Relaxed surfaces of CuMg2V2O8 (P21/c)

Miller indices refer to the conventional cell with roughly a = 6.5 Å, b = 8.2 Å, c = 6.3 Å, beta = 116.0°. A slab's termination, or an adsorbate's site, needn't be the most stable one. Unless it was free, the lattice is the bulk crystal's, which may come from another functional.

A (001) slab with H added as an adsorbate (4 Cu, 1 H, 8 Mg, 32 O and 8 V atoms, net moment 3 μB), relaxed in r2SCAN+U with the first 14 atoms held:
53
Lattice="6.3891 0 0 0 8.1213 0 0 0 26.8262" pbc="T T F"
O 3.129 3.593 5.88
O 1.125 1.988 6.701
V 2.484 2.903 7.164
Mg 5.815 2.399 7.469
O 5.42 4.29 7.516
O 3.888 1.825 7.955
Cu 3.62 0.03 8.241
O 3.671 6.329 8.17
O 1.958 4.087 8.331
Mg 1.728 6.002 8.718
V 4.858 5.166 8.783
O 1.716 8.074 8.793
O 6.209 1.893 9.384
O 6.23 5.969 9.444
V 1.118 0.996 10.024
O 4.18 4.098 9.983
Mg 4.36 2.065 10.114
O 4.101 0.005 10.354
O 2.364 2.107 10.745
Cu 2.335 4.052 10.701
O 2.32 6.003 10.815
O 0.537 0.041 11.254
Mg 0.303 6.106 11.424
O 0.522 4.042 11.536
V 3.524 7.119 11.562
O 4.857 2.205 12.106
O 4.853 6.293 12.237
V 6.188 3.059 12.744
O 2.809 8.104 12.774
Mg 3.001 2.047 12.87
O 2.801 4.094 13.086
O 1.008 1.93 13.52
O 0.94 6.184 13.595
Cu 0.981 8.111 13.573
O 5.62 4.055 13.942
Mg 5.359 6.088 14.218
V 2.217 5.067 14.297
O 5.517 0.071 14.425
O 3.438 1.847 14.92
O 3.507 5.994 14.962
Mg 1.515 2.012 15.541
O 1.639 4.046 15.519
V 4.821 1.125 15.577
O 1.368 0.067 16.017
O 5.947 2.284 16.121
Cu 6.005 4.132 16.235
O 5.834 5.986 16.409
Mg 3.858 6.428 16.85
O 4.363 0.229 17.059
V 0.803 7.036 17.161
H 5.204 0.154 17.727
O 2.149 6.183 17.721
O 0 7.841 18.367

A (001) slab with H added as an adsorbate (4 Cu, 1 H, 8 Mg, 32 O and 8 V atoms, net moment 3 μB), relaxed in r2SCAN+U with the first 14 atoms held:
53
Lattice="6.3891 0 0 0 8.1213 0 0 0 26.8262" pbc="T T F"
O 3.129 3.593 5.88
O 1.125 1.988 6.701
V 2.484 2.903 7.164
Mg 5.815 2.399 7.469
O 5.42 4.29 7.516
O 3.888 1.825 7.955
Cu 3.62 0.03 8.241
O 3.671 6.329 8.17
O 1.958 4.087 8.331
Mg 1.728 6.002 8.718
V 4.858 5.166 8.783
O 1.716 8.074 8.793
O 6.209 1.893 9.384
O 6.23 5.969 9.444
V 1.118 0.998 10.024
O 4.181 4.097 9.983
Mg 4.364 2.065 10.126
O 4.102 0.008 10.353
O 2.362 2.105 10.744
Cu 2.333 4.049 10.699
O 2.319 6.002 10.811
O 0.533 0.039 11.255
Mg 0.303 6.103 11.418
O 0.527 4.044 11.547
V 3.521 7.121 11.558
O 4.86 2.222 12.12
O 4.851 6.291 12.228
V 6.191 3.072 12.764
O 2.801 8.105 12.766
Mg 3.019 2.043 12.916
O 2.796 4.094 13.106
Cu 0.949 0.007 13.525
O 1.004 1.946 13.534
O 0.96 6.186 13.605
O 5.642 4.081 13.973
Mg 5.365 6.118 14.199
V 2.226 5.072 14.311
O 5.576 0.031 14.433
O 3.42 1.841 14.91
O 3.516 5.999 14.956
V 4.824 1.107 15.592
Mg 1.528 1.984 15.594
O 1.679 4.069 15.595
O 5.985 2.266 16.153
Cu 5.937 4.11 16.202
O 1.357 0.067 16.296
O 5.824 5.962 16.459
Mg 3.925 6.503 16.832
O 4.303 0.246 16.915
H 2.063 4.993 17.098
V 0.755 6.943 17.265
O 2.247 5.815 17.607
O 0.25 7.512 18.652

A (001) slab with H added as an adsorbate (4 Cu, 1 H, 8 Mg, 32 O and 8 V atoms, net moment 3 μB), relaxed in r2SCAN+U with the first 14 atoms held:
53
Lattice="6.3891 0 0 0 8.1213 0 0 0 26.8262" pbc="T T F"
O 3.129 3.593 5.88
O 1.125 1.988 6.701
V 2.484 2.903 7.164
Mg 5.815 2.399 7.469
O 5.42 4.29 7.516
O 3.888 1.825 7.955
Cu 3.62 0.03 8.241
O 3.671 6.329 8.17
O 1.958 4.087 8.331
Mg 1.728 6.002 8.718
V 4.858 5.166 8.783
O 1.716 8.074 8.793
O 6.209 1.893 9.384
O 6.23 5.969 9.444
V 1.12 1 10.023
O 4.181 4.099 9.984
Mg 4.363 2.068 10.127
O 4.1 0.01 10.349
O 2.362 2.108 10.744
Cu 2.338 4.051 10.71
O 2.322 6.005 10.814
O 0.535 0.041 11.253
Mg 0.306 6.104 11.418
O 0.528 4.051 11.545
V 3.523 7.125 11.558
O 4.862 2.216 12.117
O 4.855 6.299 12.227
V 6.191 3.074 12.759
O 2.803 8.108 12.767
Mg 3.026 2.051 12.924
O 2.807 4.103 13.098
Cu 0.949 0.008 13.516
O 1.008 1.943 13.528
O 0.957 6.197 13.61
O 5.627 4.077 13.952
Mg 5.365 6.111 14.194
V 2.233 5.08 14.311
O 5.572 0.039 14.439
O 3.416 1.811 14.937
O 3.54 5.991 14.988
O 1.642 4.069 15.528
V 4.833 1.1 15.611
Mg 1.512 2.024 15.557
O 5.968 2.292 16.158
O 1.283 0.101 16.283
Cu 6.008 4.137 16.276
O 5.888 5.979 16.54
Mg 3.9 6.466 16.853
O 4.368 0.222 16.965
V 0.804 6.994 17.305
O 2.17 6.136 17.72
H 5.803 0.201 18.581
O 0.11 7.676 18.787

A (001) slab (4 Cu, 8 Mg, 32 O and 8 V atoms, net moment 4 μB), relaxed in r2SCAN+U with the first 14 atoms held:
52
Lattice="6.3891 0 0 0 8.1213 0 0 0 26.8262" pbc="T T F"
O 3.129 3.593 5.88
O 1.125 1.988 6.701
V 2.484 2.903 7.164
Mg 5.815 2.399 7.469
O 5.42 4.29 7.516
O 3.888 1.825 7.955
Cu 3.62 0.03 8.241
O 3.671 6.329 8.17
O 1.958 4.087 8.331
Mg 1.728 6.002 8.718
V 4.858 5.166 8.783
O 1.716 8.074 8.793
O 6.209 1.893 9.384
O 6.23 5.969 9.444
V 1.123 1.004 10.026
O 4.179 4.101 9.981
Mg 4.366 2.069 10.128
O 4.095 0.012 10.347
O 2.366 2.115 10.749
Cu 2.334 4.055 10.715
O 2.316 6.005 10.813
O 0.538 0.046 11.245
Mg 0.304 6.115 11.426
O 0.518 4.046 11.557
V 3.518 7.125 11.56
O 4.869 2.221 12.113
O 4.845 6.286 12.218
V 6.194 3.064 12.771
O 2.806 8.105 12.774
Mg 3.018 2.052 12.903
O 2.784 4.105 13.09
O 1.007 1.944 13.518
O 0.957 6.175 13.585
Cu 0.989 8.115 13.62
O 5.616 4.074 13.98
Mg 5.345 6.129 14.203
V 2.199 5.065 14.307
O 5.531 0.04 14.355
O 3.48 1.908 14.887
O 3.502 5.953 14.949
V 4.851 1.107 15.549
O 1.603 4.014 15.54
Mg 1.592 1.941 15.611
O 1.369 0.025 15.995
Cu 6.097 4.093 16.096
O 6.039 2.269 16.164
O 5.827 5.888 16.373
O 4.288 0.236 16.819
Mg 3.898 6.466 16.861
V 0.843 6.965 17.165
O 2.2 6.05 17.63
O 0.195 7.658 18.447
